Relaxed point defects in DyBO3 (P-1)

Each is one defect in a periodic cell, named by the atoms that it adds and removes. Nearby atoms may have rearranged, and its site needn't be the most stable one. Unless it was free, the lattice is the bulk crystal's, which may come from another functional.

One interstitial S atom (B20Dy20O60S, charge +2), loosely relaxed in r2SCAN:
101
Lattice="8.088 -6.0208 -0.026 -6.0642 -6.967 5.9712 -8.3031 -5.1389 -5.9845" pbc="T T T"
O -7.05 -6.987 -5.224
Dy -4.832 -6.653 -4.877
O -3.254 -10.38 -4.818
O -0.801 -11.522 -4.65
B -8.198 -6.663 -4.542
B -4.425 -9.808 -4.376
B 1.634 -9.749 -4.354
Dy -1.15 -9.371 -4.445
O -2.697 -7.622 -3.878
O -8.809 -7.702 -3.843
O -5.036 -10.035 -3.197
O 1.007 -9.929 -3.188
S -0.794 -5.511 -3.151
O -3.352 -13.189 -2.861
O -5.391 -7.178 -2.815
O 0.396 -6.598 -2.758
O -1.622 -9.491 -2.19
O -3.473 -3.574 -2.198
O -7.723 -9.526 -2.107
Dy -7.434 -13.963 -1.706
B -4.026 -13.45 -1.738
B -6.032 -7.416 -1.65
Dy -3.271 -7.899 -1.598
Dy 3.067 -7.906 -1.568
Dy -9.347 -7.846 -1.622
B -8.366 -10.6 -1.482
B -2.223 -10.541 -1.488
B 0.057 -7.281 -1.496
B -4.155 -4.575 -1.468
O -7.666 -11.759 -1.449
O -1.503 -11.688 -1.386
O 2.601 -5.748 -1.372
B 1.897 -4.586 -1.398
O -5.22 -12.895 -1.318
O -3.466 -5.717 -1.271
Dy -5.663 -10.594 -1.228
Dy 0.483 -10.548 -1.16
O -7.199 -6.824 -1.211
O 5.069 -6.837 -1.238
Dy -11.822 -10.639 -1.101
O 0.889 -8.188 -1.003
O 2.773 -10.219 -0.851
O -1.096 -6.902 -0.929
O -3.407 -14.305 -0.813
O -9.539 -10.293 -0.822
O -3.384 -10.238 -0.82
Dy -1.541 -4.511 -0.795
O -5.411 -8.29 -0.749
O 0.741 -4.31 -0.686
O -1.23 -2.249 -0.718
O -7.066 -14.016 0.566
O -5.063 -15.867 0.7
O -0.85 -9.818 0.696
O 3.222 -3.828 0.716
O -7.067 -9.904 0.833
O -9.045 -7.93 0.788
O -2.906 -7.909 0.789
O 3.255 -7.854 0.764
O -2.899 -3.818 0.849
Dy -4.765 -13.59 0.866
O -5.097 -11.234 0.969
Dy -6.773 -7.55 1.102
Dy 5.513 -7.503 1.101
B -8.215 -13.626 1.245
O -8.902 -12.441 1.152
O -11.358 -11.307 1.203
O 0.921 -11.299 1.154
Dy -0.632 -7.551 1.223
O -2.809 -12.452 1.303
O 1.366 -6.398 1.337
B -2.118 -13.604 1.42
B -4.076 -7.616 1.439
B 2.075 -7.549 1.402
O -4.779 -6.457 1.38
O -1.089 -5.248 1.356
B -6.138 -10.583 1.511
Dy -9.307 -10.259 1.467
B -0.24 -10.703 1.596
Dy -2.982 -10.256 1.579
Dy 3.044 -10.3 1.59
Dy 1.135 -4.213 1.653
B -2.279 -4.683 1.77
O -2.779 -14.64 2.11
O -4.699 -8.688 2.103
O 1.432 -8.611 2.053
O -0.887 -10.944 2.757
O -6.401 -10.901 2.917
O -2.964 -4.946 2.878
O -7.31 -8.206 3.138
O -1.3 -8.147 3.157
O -3.595 -10.507 3.845
O 2.485 -10.467 3.797
B -7.92 -8.38 4.318
B -1.895 -8.365 4.344
Dy -5.17 -8.825 4.366
B 1.887 -11.528 4.48
O -5.475 -6.648 4.603
Dy -1.497 -11.512 4.814
O -3.056 -7.779 4.791
O 0.725 -11.245 5.148
O -1.23 -9.215 5.222

One interstitial S atom (B20Dy20O60S, charge +4), loosely relaxed in r2SCAN:
101
Lattice="8.088 -6.0208 -0.026 -6.0642 -6.967 5.9712 -8.3031 -5.1389 -5.9845" pbc="T T T"
O -7.065 -6.926 -5.22
Dy -4.857 -6.648 -4.871
O -3.293 -10.318 -4.795
O -0.771 -11.411 -4.588
Dy -1.293 -9.252 -4.646
B -8.197 -6.58 -4.515
B -4.505 -9.801 -4.382
B 1.544 -9.707 -4.262
O -2.768 -7.612 -3.912
O -8.809 -7.627 -3.82
O -5.146 -10.11 -3.24
O -0.014 -7.5 -3.173
O 0.935 -9.722 -2.989
O -3.299 -13.172 -2.817
O -5.426 -7.237 -2.744
B 0.109 -8.728 -2.242
S 0.023 -6.217 -2.241
O -7.76 -9.508 -2.114
O -1.319 -9.252 -2.112
O -3.527 -3.434 -2.089
Dy -7.444 -13.864 -1.712
B -3.999 -13.458 -1.725
Dy -3.347 -7.805 -1.673
Dy -9.339 -7.837 -1.601
B -6.054 -7.553 -1.588
O -1.351 -11.59 -1.522
B -2.02 -10.433 -1.517
Dy 3.002 -7.81 -1.466
B -8.352 -10.563 -1.416
O 2.57 -5.64 -1.351
B -4.179 -4.499 -1.426
B 1.879 -4.468 -1.435
O -5.184 -12.89 -1.308
O -7.604 -11.69 -1.317
O -1.061 -6.501 -1.251
O -3.477 -5.64 -1.345
Dy -5.583 -10.649 -1.229
O 5.034 -6.747 -1.195
Dy -11.785 -10.609 -1.093
O -7.194 -6.97 -1.078
O -3.242 -10.14 -1.004
O 0.728 -8.4 -1.038
O -3.396 -14.332 -0.804
Dy 0.652 -10.813 -0.838
Dy -1.641 -4.271 -0.844
O 0.664 -4.166 -0.824
O -9.522 -10.267 -0.746
O 2.784 -10.193 -0.745
O -5.406 -8.436 -0.717
O -1.227 -2.11 -0.657
O -7.11 -13.844 0.582
O -2.847 -7.849 0.648
O -0.822 -9.917 0.72
O 3.157 -3.793 0.73
O -5.12 -15.897 0.751
Dy -4.752 -13.634 0.841
O 3.268 -7.789 0.807
O -9.027 -7.961 0.885
O -2.895 -3.746 0.89
O -5.181 -11.378 1.124
Dy -0.609 -7.578 1.058
O -2.792 -12.428 1.193
Dy -6.71 -7.695 1.225
Dy 5.522 -7.431 1.167
O -4.754 -6.419 1.247
O 1.311 -6.396 1.238
O -1.103 -5.233 1.237
B -8.255 -13.537 1.298
O -8.98 -12.394 1.263
O 0.919 -11.393 1.346
B -2.123 -13.579 1.446
O -11.484 -11.341 1.413
B -4.003 -7.545 1.359
B 2.059 -7.519 1.403
O -7.152 -10.092 1.486
Dy -9.396 -10.256 1.564
Dy -2.999 -10.251 1.583
Dy 1.057 -4.207 1.633
B -6.337 -11.104 1.749
B -0.27 -10.769 1.692
Dy 3.099 -10.279 1.667
B -2.261 -4.68 1.742
O 1.426 -8.591 2.034
O -4.573 -8.582 2.103
O -2.856 -14.556 2.17
O -6.792 -12.045 2.846
O -1.005 -10.949 2.793
O -2.923 -4.976 2.864
O -1.246 -8.05 3.105
O -7.228 -7.985 3.278
O -3.59 -10.411 3.818
O 2.533 -10.363 3.84
B -1.863 -8.282 4.294
Dy -5.123 -8.684 4.385
B -7.912 -8.214 4.401
B 1.918 -11.434 4.472
O -5.441 -6.541 4.637
Dy -1.547 -11.441 4.836
O -3.02 -7.699 4.776
O 0.715 -11.16 5.088
O -1.229 -9.15 5.181

One interstitial S atom (B20Dy20O60S, charge -1, atomic moments summing to 0.8 μB), loosely relaxed in r2SCAN:
101
Lattice="8.088 -6.0208 -0.026 -6.0642 -6.967 5.9712 -8.3031 -5.1389 -5.9845" pbc="T T T"
O -7.093 -6.904 -5.403
Dy -4.869 -6.725 -4.989
O -3.181 -10.35 -4.827
O -0.769 -11.456 -4.642
B -8.192 -6.618 -4.624
B -4.399 -9.878 -4.371
B 1.68 -9.756 -4.375
Dy -1.091 -9.294 -4.376
O -8.83 -7.654 -3.938
O -2.721 -7.678 -3.846
O -4.981 -10.224 -3.216
O 1.106 -9.923 -3.161
O -6.152 -7.794 -3.183
O -3.389 -13.205 -2.859
O 0.674 -7.133 -2.894
S -4.964 -5.922 -2.505
O -7.819 -9.598 -2.169
O -1.597 -9.489 -2.134
O -3.549 -3.498 -2.085
B -6.111 -7.453 -1.824
Dy -7.362 -13.907 -1.661
B -4.016 -13.435 -1.69
Dy -9.336 -7.877 -1.659
B 0.096 -7.36 -1.704
Dy 2.898 -7.856 -1.624
B -2.209 -10.544 -1.456
Dy -3.163 -7.817 -1.536
B 1.897 -4.513 -1.473
O -1.514 -11.702 -1.398
B -8.375 -10.629 -1.436
O 2.59 -5.674 -1.414
B -4.253 -4.515 -1.363
O -7.625 -11.758 -1.342
O 5.034 -6.781 -1.286
O -5.193 -12.867 -1.244
Dy -5.645 -10.566 -1.167
O -7.269 -6.899 -1.18
O -1.069 -6.78 -1.235
Dy -11.764 -10.597 -1.106
Dy 0.522 -10.578 -1.123
Dy -1.49 -4.442 -1.071
O -5.354 -8.274 -0.907
O -3.398 -5.58 -0.891
O -3.375 -14.288 -0.786
O -3.368 -10.234 -0.772
O 0.746 -8.207 -0.802
O 0.748 -4.195 -0.795
O -1.23 -2.15 -0.789
O -9.52 -10.331 -0.737
O 2.751 -10.039 -0.615
O -5.058 -15.885 0.698
O -7.035 -13.921 0.713
O -7.014 -9.887 0.714
O -0.866 -9.861 0.707
O -9.001 -7.904 0.73
O 3.246 -3.9 0.702
O -2.849 -7.856 0.779
O 3.29 -7.715 0.757
O -2.822 -3.73 0.834
Dy -6.727 -7.572 1.002
Dy -4.763 -13.583 1.052
O -11.339 -11.295 1.11
Dy -0.581 -7.517 1.06
Dy 5.527 -7.483 1.078
O -5.191 -11.306 1.17
O 0.932 -11.301 1.183
O -1.06 -5.245 1.197
O -8.905 -12.466 1.257
O -2.76 -12.454 1.32
O 1.349 -6.382 1.345
B -8.201 -13.608 1.388
B -2.059 -13.616 1.391
B -4.029 -7.563 1.43
B 2.116 -7.496 1.425
O -4.746 -6.416 1.401
B -6.367 -10.737 1.616
B -0.235 -10.719 1.618
Dy -9.147 -10.307 1.611
Dy -3.006 -10.281 1.577
Dy 3.144 -10.227 1.62
Dy 1.105 -4.188 1.626
B -2.198 -4.645 1.679
O -4.649 -8.648 2.047
O -2.667 -14.657 2.096
O 1.542 -8.579 2.102
O -6.987 -10.971 2.792
O -0.875 -10.938 2.785
O -2.82 -4.908 2.848
O -7.335 -8.092 3.078
O -1.163 -8.076 3.11
O -3.552 -10.434 3.804
O 2.566 -10.41 3.841
Dy -5.197 -8.771 4.275
B -7.949 -8.296 4.26
B -1.824 -8.312 4.26
B 1.94 -11.467 4.504
O -5.452 -6.605 4.579
O -3.008 -7.744 4.677
Dy -1.467 -11.501 4.832
O 0.778 -11.161 5.17
O -1.206 -9.179 5.169

One interstitial S atom (B20Dy20O60S, charge +1, atomic moments summing to 0.7 μB), loosely relaxed in r2SCAN:
101
Lattice="8.088 -6.0208 -0.026 -6.0642 -6.967 5.9712 -8.3031 -5.1389 -5.9845" pbc="T T T"
O -7.033 -6.953 -5.237
Dy -4.795 -6.622 -4.897
O -3.238 -10.372 -4.819
O -0.797 -11.499 -4.656
B -8.185 -6.637 -4.556
B -4.409 -9.795 -4.382
B 1.694 -9.773 -4.352
Dy -1.092 -9.325 -4.411
O -8.805 -7.685 -3.87
O -2.704 -7.653 -3.877
O -5.022 -10.005 -3.203
O 1.115 -10 -3.164
O -3.407 -13.211 -2.906
O 0.306 -7.362 -2.869
O -5.414 -7.185 -2.858
O -7.741 -9.545 -2.156
O -1.564 -9.524 -2.182
O -3.531 -3.528 -2.175
Dy -7.419 -13.942 -1.677
B -4.036 -13.449 -1.748
B -6.019 -7.423 -1.677
Dy -9.354 -7.878 -1.644
Dy -3.239 -7.902 -1.614
Dy 2.95 -7.911 -1.591
B -8.362 -10.597 -1.474
B -2.209 -10.564 -1.499
B -0.048 -7.62 -1.535
B -4.168 -4.568 -1.471
O -7.659 -11.751 -1.407
O -1.522 -11.729 -1.41
O -3.455 -5.711 -1.363
O 2.531 -5.741 -1.437
B 1.877 -4.551 -1.447
O -5.212 -12.883 -1.292
Dy -5.664 -10.579 -1.218
O -7.197 -6.859 -1.223
O 5.006 -6.835 -1.231
Dy -11.793 -10.634 -1.126
Dy 0.483 -10.617 -1.146
O -1.14 -7.033 -0.976
Dy -1.515 -4.542 -0.962
O -3.372 -10.232 -0.859
O -3.399 -14.303 -0.837
O -9.524 -10.284 -0.801
O -5.372 -8.268 -0.774
O 0.823 -8.324 -0.769
O -5.32 -4.24 -0.794
O -1.257 -2.23 -0.773
O 0.749 -4.224 -0.707
O -7.039 -13.947 0.63
O -5.025 -15.894 0.714
O -0.902 -9.86 0.708
O -7.09 -9.808 0.723
O 3.248 -7.848 0.737
O 3.235 -3.825 0.697
O -9.044 -7.876 0.754
O -2.903 -7.894 0.797
O -2.881 -3.83 0.776
Dy -4.762 -13.579 0.903
O -5.12 -11.086 0.935
Dy -6.762 -7.508 1.087
Dy 5.517 -7.504 1.068
O -11.293 -11.297 1.171
O 0.919 -11.271 1.162
Dy -0.611 -7.553 1.173
O -1.067 -5.248 1.239
O -8.815 -12.4 1.339
O -2.821 -12.424 1.3
O -4.755 -6.398 1.343
O 1.385 -6.379 1.343
B -8.163 -13.592 1.37
B -2.108 -13.569 1.404
B -4.067 -7.561 1.434
B 2.087 -7.534 1.41
B -6.207 -10.49 1.503
Dy -9.228 -10.229 1.519
B -0.26 -10.707 1.613
Dy 3.072 -10.252 1.581
Dy -3.027 -10.227 1.558
Dy 1.128 -4.196 1.607
B -2.245 -4.681 1.689
O -2.745 -14.611 2.103
O -4.713 -8.6 2.115
O 1.467 -8.584 2.096
O -0.87 -10.945 2.792
O -6.55 -10.715 2.842
O -2.877 -4.919 2.845
S -6.241 -12.567 2.919
O -7.391 -8.103 3.112
O -1.259 -8.128 3.145
O -3.582 -10.478 3.818
O 2.522 -10.45 3.81
Dy -5.195 -8.816 4.34
B -7.974 -8.347 4.293
B -1.874 -8.341 4.323
B 1.904 -11.504 4.491
O -5.475 -6.635 4.594
Dy -1.493 -11.509 4.823
O -3.043 -7.763 4.759
O 0.747 -11.198 5.168
O -1.217 -9.179 5.225

One interstitial S atom (B20Dy20O60S, charge +3, atomic moments summing to 0.7 μB), loosely relaxed in r2SCAN:
101
Lattice="8.088 -6.0208 -0.026 -6.0642 -6.967 5.9712 -8.3031 -5.1389 -5.9845" pbc="T T T"
O -7.05 -6.902 -5.22
Dy -4.837 -6.625 -4.881
O -3.301 -10.339 -4.751
Dy -1.264 -9.297 -4.653
O -0.772 -11.429 -4.555
B -8.186 -6.594 -4.51
B -4.51 -9.806 -4.331
B 1.626 -9.744 -4.22
O -2.718 -7.64 -3.891
O -8.802 -7.649 -3.833
O -5.158 -10.072 -3.183
O 0.174 -7.654 -3.134
O 1.046 -9.796 -2.921
O -3.338 -13.191 -2.828
O -5.401 -7.191 -2.789
S -0.216 -6.224 -2.581
B 0.166 -8.802 -2.187
O -7.803 -9.533 -2.117
O -1.279 -9.316 -2.123
O -3.605 -3.444 -2.04
Dy -7.436 -13.883 -1.701
B -4.018 -13.442 -1.712
Dy -3.325 -7.823 -1.66
Dy -9.35 -7.875 -1.594
B -6.01 -7.509 -1.628
O -1.374 -11.631 -1.49
B -2.027 -10.467 -1.498
Dy 2.954 -7.861 -1.485
O -7.651 -11.73 -1.376
B -8.386 -10.588 -1.409
O -1.044 -6.498 -1.354
O 2.426 -5.718 -1.435
B -4.191 -4.535 -1.376
B 1.8 -4.507 -1.446
O -5.186 -12.854 -1.274
O -3.452 -5.658 -1.339
O 4.984 -6.754 -1.209
Dy -11.778 -10.628 -1.053
Dy -5.662 -10.611 -1.119
O -7.178 -6.98 -1.121
O -3.238 -10.137 -0.987
O 0.714 -8.489 -0.954
Dy -1.61 -4.236 -0.909
O -3.417 -14.329 -0.801
Dy 0.632 -10.852 -0.781
O -5.33 -8.352 -0.755
O -9.534 -10.297 -0.701
O 2.774 -10.279 -0.665
O 0.673 -4.147 -0.736
O -1.241 -2.051 -0.66
O -7.061 -13.894 0.612
O -2.835 -7.857 0.664
O 3.165 -3.818 0.744
O -5.078 -15.951 0.797
O -7.038 -9.897 0.774
O -0.85 -9.949 0.761
O -9.021 -7.902 0.825
O 3.263 -7.812 0.793
Dy -4.734 -13.607 0.857
O -2.874 -3.759 0.89
Dy -0.604 -7.599 1.055
O -2.817 -12.441 1.206
O -5.238 -11.347 1.232
Dy -6.699 -7.636 1.177
Dy 5.515 -7.45 1.156
O -1.104 -5.28 1.224
B -8.199 -13.561 1.332
O -8.89 -12.406 1.304
O -4.716 -6.406 1.29
O 1.323 -6.416 1.261
B -2.107 -13.584 1.428
O 0.916 -11.383 1.397
O -11.39 -11.344 1.427
B -3.989 -7.546 1.374
B 2.069 -7.538 1.416
Dy -3.029 -10.282 1.596
Dy 1.054 -4.231 1.635
B -0.295 -10.792 1.732
B -6.392 -10.723 1.682
Dy 3.129 -10.271 1.696
Dy -9.182 -10.243 1.659
B -2.242 -4.698 1.737
O -4.584 -8.59 2.1
O 1.445 -8.604 2.065
O -2.778 -14.581 2.163
O -1.035 -11 2.825
O -7.001 -10.87 2.899
O -2.881 -4.958 2.89
O -1.256 -8.115 3.093
O -7.353 -8.077 3.181
O -3.609 -10.453 3.839
O 2.536 -10.374 3.882
B -1.867 -8.318 4.289
Dy -5.167 -8.745 4.37
B -7.966 -8.225 4.363
B 1.905 -11.464 4.469
O -5.463 -6.582 4.583
O -3.024 -7.73 4.763
Dy -1.592 -11.493 4.853
O 0.696 -11.203 5.092
O -1.228 -9.172 5.193

One interstitial N atom (B20Dy20NO60, charge -3), loosely relaxed in r2SCAN:
101
Lattice="8.088 -6.0208 -0.026 -6.0642 -6.967 5.9712 -8.3031 -5.1389 -5.9845" pbc="T T T"
O -7.055 -6.979 -5.223
Dy -4.752 -6.739 -4.943
O -3.252 -10.39 -4.736
O -0.777 -11.454 -4.601
B -8.19 -6.607 -4.54
Dy -1.203 -9.181 -4.421
B -4.449 -9.866 -4.275
B 1.676 -9.839 -4.308
O -8.831 -7.651 -3.846
O -2.674 -7.422 -3.797
O -5.036 -10.073 -3.088
O 1.231 -10.008 -3.052
O 0.708 -7.283 -2.854
O -3.379 -13.234 -2.844
O -5.4 -7.203 -2.839
O -1.655 -9.51 -2.171
O -3.579 -3.524 -2.173
O -7.726 -9.439 -2.11
B -4.046 -13.449 -1.688
Dy 2.867 -7.947 -1.692
Dy -3.236 -7.828 -1.669
B 0.109 -7.451 -1.659
B -6.016 -7.428 -1.661
Dy -7.445 -13.887 -1.593
Dy -9.368 -7.859 -1.609
O -7.616 -11.681 -1.533
B -8.348 -10.541 -1.525
Dy -1.396 -4.548 -1.456
O -1.517 -11.7 -1.373
B -2.237 -10.549 -1.444
O 2.552 -5.774 -1.399
B 1.868 -4.599 -1.399
B -4.163 -4.539 -1.408
O -5.203 -12.85 -1.267
O -3.489 -5.697 -1.335
O -1.029 -6.85 -1.179
O 4.945 -6.867 -1.189
O -7.177 -6.834 -1.207
Dy -11.799 -10.641 -1.09
Dy 0.488 -10.592 -1.088
Dy -5.67 -10.586 -0.96
O -9.54 -10.27 -0.896
O -3.433 -14.325 -0.781
O -5.375 -8.281 -0.758
O -3.38 -10.266 -0.736
O 2.773 -10.234 -0.74
O 0.763 -8.29 -0.745
O -1.247 -2.131 -0.745
O 0.756 -4.328 -0.646
O -7.001 -13.951 0.62
O -9.054 -12.533 0.674
O -0.929 -9.884 0.739
O -8.998 -7.898 0.696
O -2.847 -7.778 0.688
O -5.081 -15.97 0.781
O -7.062 -9.959 0.822
O 3.252 -7.871 0.775
O 3.203 -3.91 0.777
O -2.849 -3.846 0.762
Dy -4.809 -13.592 1.077
Dy -6.755 -7.681 1.136
Dy 5.519 -7.554 1.071
Dy -0.616 -7.529 1.08
O -11.355 -11.394 1.158
O -5.163 -11.369 1.203
O 0.893 -11.308 1.186
O -2.761 -12.498 1.335
O -4.794 -6.413 1.278
O 1.393 -6.398 1.349
B -2.061 -13.664 1.382
B 2.086 -7.559 1.434
B -4.002 -7.514 1.381
O -1.045 -5.289 1.374
B -8.009 -13.176 1.473
Dy -9.125 -10.518 1.483
B -0.288 -10.753 1.631
Dy -3.082 -10.333 1.624
Dy 3.092 -10.268 1.611
Dy 1.065 -4.218 1.629
B -2.256 -4.717 1.666
B -6.443 -10.99 1.904
O -2.653 -14.715 2.064
O -4.529 -8.554 2.12
O 1.459 -8.601 2.117
N -7.424 -12.081 2.308
O -0.929 -11.009 2.789
O -2.987 -4.967 2.799
O -6.253 -10.269 3.113
O -1.234 -8.1 3.11
O -7.425 -7.852 3.189
O -3.563 -10.528 3.889
O 2.465 -10.416 3.854
Dy -5.194 -8.825 4.314
B -1.886 -8.391 4.255
B -7.979 -8.26 4.339
B 1.894 -11.5 4.521
O -5.443 -6.605 4.599
O -3.025 -7.785 4.722
Dy -1.527 -11.572 4.838
O -1.289 -9.347 5.073
O 0.724 -11.258 5.202

One interstitial N atom (B20Dy20NO60, charge -1), loosely relaxed in r2SCAN:
101
Lattice="8.088 -6.0208 -0.026 -6.0642 -6.967 5.9712 -8.3031 -5.1389 -5.9845" pbc="T T T"
O -7.065 -6.942 -5.315
Dy -4.811 -6.645 -4.912
O -3.253 -10.413 -4.825
O -0.837 -11.514 -4.729
B -8.196 -6.63 -4.599
Dy -1.11 -9.356 -4.413
B -4.402 -9.823 -4.335
B 1.658 -9.829 -4.346
O -2.837 -7.75 -4.006
O -8.781 -7.653 -3.855
O 0.998 -10.085 -3.197
O -4.931 -10.022 -3.113
O -5.621 -7.328 -2.99
O 1.076 -7.273 -2.955
O -3.397 -13.218 -2.902
O -1.681 -9.572 -2.207
O -7.722 -9.532 -2.104
O -3.606 -3.477 -2.121
N -1.029 -6.698 -1.968
B 0.215 -7.374 -1.912
Dy -3.27 -7.882 -1.763
B -4.022 -13.443 -1.733
B -6.075 -7.422 -1.727
Dy -7.363 -13.898 -1.622
Dy -9.347 -7.865 -1.637
Dy 2.891 -7.822 -1.64
O -3.769 -5.732 -1.578
B -4.315 -4.518 -1.509
B -8.325 -10.582 -1.403
B -2.266 -10.573 -1.442
B 1.854 -4.521 -1.406
O -5.189 -12.858 -1.283
O -7.587 -11.715 -1.293
O -1.564 -11.727 -1.346
O 2.587 -5.655 -1.325
O -7.194 -6.788 -1.222
O 4.998 -6.792 -1.235
Dy -11.754 -10.623 -1.102
Dy -5.627 -10.555 -1.103
Dy 0.428 -10.523 -1.113
Dy -1.568 -4.625 -1.148
O -3.384 -14.294 -0.82
O 2.662 -10.165 -0.794
O -5.374 -8.224 -0.818
O 0.659 -8.14 -0.831
O -1.293 -2.218 -0.8
O -9.509 -14.325 -0.741
O -9.499 -10.294 -0.747
O -3.384 -10.22 -0.715
O -1.675 -6.898 -0.652
O 0.692 -4.226 -0.731
O -5.023 -15.941 0.703
O -6.991 -9.872 0.719
O -0.888 -9.856 0.748
O -8.95 -7.848 0.668
O 3.257 -7.849 0.734
O -2.87 -3.908 0.742
O 3.217 -3.862 0.748
O -6.988 -13.942 0.802
Dy -4.706 -13.591 0.992
Dy 5.493 -7.552 1.024
Dy -6.715 -7.539 1.055
O -11.305 -11.336 1.228
O -5.191 -11.317 1.194
O 0.919 -11.282 1.217
O -2.828 -7.968 1.211
Dy -0.586 -7.524 1.161
O -2.728 -12.448 1.322
O -0.984 -5.205 1.338
B -8.181 -13.634 1.43
B -1.993 -13.59 1.374
O -8.852 -12.46 1.377
B 2.121 -7.534 1.444
O -4.722 -6.425 1.391
O 1.439 -6.368 1.424
Dy -9.092 -10.281 1.617
Dy -3.051 -10.268 1.63
Dy 3.099 -10.269 1.59
B -4.065 -7.602 1.586
Dy 1.117 -4.178 1.643
B -6.338 -10.691 1.651
B -0.257 -10.706 1.657
B -2.202 -4.691 1.696
O -2.536 -14.649 2.08
O -4.841 -8.649 2.114
O 1.513 -8.599 2.117
O -0.893 -10.917 2.83
O -6.936 -10.828 2.846
O -2.857 -4.886 2.863
O -7.436 -8.077 3.085
O -1.028 -8.016 3.26
O 2.553 -10.431 3.831
O -3.612 -10.44 3.853
Dy -5.264 -8.831 4.33
B -8.005 -8.325 4.274
B -1.783 -8.291 4.338
B 1.933 -11.488 4.502
O -5.459 -6.629 4.573
O -2.989 -7.74 4.709
Dy -1.489 -11.485 4.877
O 0.778 -11.175 5.185

One interstitial N atom (B20Dy20NO60, charge +1), loosely relaxed in r2SCAN:
101
Lattice="8.088 -6.0208 -0.026 -6.0642 -6.967 5.9712 -8.3031 -5.1389 -5.9845" pbc="T T T"
O -6.945 -7.207 -5.413
Dy -4.751 -6.656 -5.049
O -0.755 -11.168 -4.767
O -3.149 -10.393 -4.697
B 1.513 -10.059 -4.425
N -7.626 -5.355 -4.425
B -4.369 -9.876 -4.323
Dy -1.123 -8.999 -4.322
B -7.452 -6.874 -4.103
O -2.785 -7.499 -3.826
O -8.658 -7.516 -3.75
O -5.067 -10.118 -3.196
O -6.249 -7.206 -3.202
O 1.038 -10.072 -3.074
O 0.4 -7.33 -3.005
O -3.366 -13.275 -2.862
O -7.742 -9.521 -2.148
O -1.631 -9.465 -2.13
O -3.594 -3.474 -2.108
B -6.287 -7.41 -1.809
Dy -7.353 -13.905 -1.667
B -4.028 -13.46 -1.695
B 0.033 -7.436 -1.716
Dy -9.38 -7.87 -1.587
Dy 2.944 -7.872 -1.569
B -8.353 -10.567 -1.452
B -2.26 -10.527 -1.462
Dy -3.152 -7.847 -1.509
O -3.582 -5.709 -1.48
O 2.591 -5.715 -1.49
B 1.874 -4.563 -1.506
B -4.241 -4.529 -1.456
O -7.644 -11.724 -1.399
O -1.564 -11.679 -1.407
O -5.193 -12.858 -1.27
O -1.077 -6.813 -1.161
O 5.063 -6.804 -1.18
Dy -11.765 -10.603 -1.079
Dy -5.651 -10.577 -1.138
O -5.36 -8.159 -1.147
O -7.286 -6.824 -1.093
Dy -1.52 -4.532 -1.118
Dy 0.443 -10.551 -1.015
O -3.417 -14.309 -0.765
O -9.506 -10.248 -0.765
O -3.41 -10.202 -0.767
O 2.718 -10.237 -0.759
O 0.773 -8.22 -0.831
O 0.707 -4.32 -0.828
O -1.211 -2.206 -0.754
O -5.084 -15.964 0.743
O -7.055 -13.838 0.7
O -6.971 -9.826 0.716
O 3.317 -3.896 0.728
O -0.888 -9.852 0.763
O -9.005 -7.875 0.783
O 3.347 -7.867 0.765
O -2.845 -7.839 0.768
O -2.81 -3.852 0.764
Dy -4.753 -13.605 1.066
Dy -6.736 -7.532 1.116
Dy -0.563 -7.532 1.078
Dy 5.653 -7.549 1.119
O -8.893 -12.341 1.215
O -11.336 -11.395 1.198
O -5.21 -11.316 1.195
O -2.791 -12.431 1.294
O 0.921 -11.28 1.25
O -4.741 -6.406 1.289
O 1.441 -6.438 1.27
O -1.004 -5.262 1.255
B -2.074 -13.572 1.428
B -8.192 -13.462 1.385
B 2.167 -7.573 1.406
B -4.023 -7.546 1.418
B -6.374 -10.716 1.625
Dy -3.028 -10.275 1.612
Dy 3.146 -10.257 1.617
Dy -9.159 -10.217 1.604
Dy 1.15 -4.321 1.568
B -0.263 -10.72 1.677
B -2.196 -4.717 1.681
O -2.694 -14.599 2.144
O -4.655 -8.6 2.071
O 1.53 -8.604 2.092
O -0.928 -10.971 2.817
O -7.028 -10.946 2.786
O -2.857 -4.963 2.829
O -7.364 -8.108 3.124
O -1.171 -8.099 3.092
O -3.585 -10.444 3.828
O 2.584 -10.437 3.844
B -1.817 -8.313 4.247
Dy -5.192 -8.802 4.331
B -7.939 -8.327 4.321
B 1.938 -11.465 4.546
O -5.476 -6.624 4.635
O -2.988 -7.736 4.694
Dy -1.451 -11.518 4.868
O 0.774 -11.104 5.19
O -1.19 -9.169 5.166
